Relaxed structures from a DFT study of gaseous Ti(NH2)4; name: tetraamidotitanium

They can include metastable forms and fragments. An ion may have rearranged or come apart. Learned potentials proposed many of the starting structures.

The neutral form of Ti(NH2)4 (8 H, 4 N and 1 Ti atoms, singlet), relaxed in ωB97X-D3(BJ):
13
pbc="F F F"
Ti 0 0 0.001
N 0.415 -1.034 -1.531
H 1.165 -0.8 -2.17
H 0.004 -1.922 -1.785
N 1.629 0.559 0.79
H 1.847 1.49 1.117
H 2.445 -0.036 0.854
N -1.04 1.505 -0.491
H -1.179 1.857 -1.428
H -1.616 2.016 0.165
N -1.004 -1.03 1.233
H -0.666 -1.425 2.099
H -2.001 -1.179 1.145

The cation of Ti(NH2)4 (8 H, 4 N and 1 Ti atoms, charge +1, doublet), relaxed in ωB97X-D3(BJ):
13
pbc="F F F"
Ti 0.112 0.187 -0.112
N 0.407 -1.041 -1.478
H -0.21 -1.199 -2.271
H 1.231 -1.628 -1.576
N 1.608 0.694 0.841
H 2.485 0.183 0.882
H 1.708 1.573 1.343
N -1.107 1.52 -0.487
H -1.797 1.5 -1.232
H -1.137 2.426 -0.027
N -0.909 -1.138 1.151
H -0.473 -1.76 1.834
H -1.915 -1.318 1.132

The anion of Ti(NH2)4 (8 H, 4 N and 1 Ti atoms, charge -1, doublet), relaxed in ωB97X-D3(BJ):
13
pbc="F F F"
Ti 0 0 0
N 0.287 -1.037 -1.69
H 0.551 -0.625 -2.579
H 0.523 -2.023 -1.725
N 1.628 0.581 1.012
H 2.209 1.373 0.76
H 2.177 -0.026 1.612
N -0.926 1.689 -0.553
H -1.644 1.742 -1.267
H -1.008 2.516 0.029
N -0.99 -1.232 1.23
H -1.079 -1.094 2.231
H -1.73 -1.862 0.94
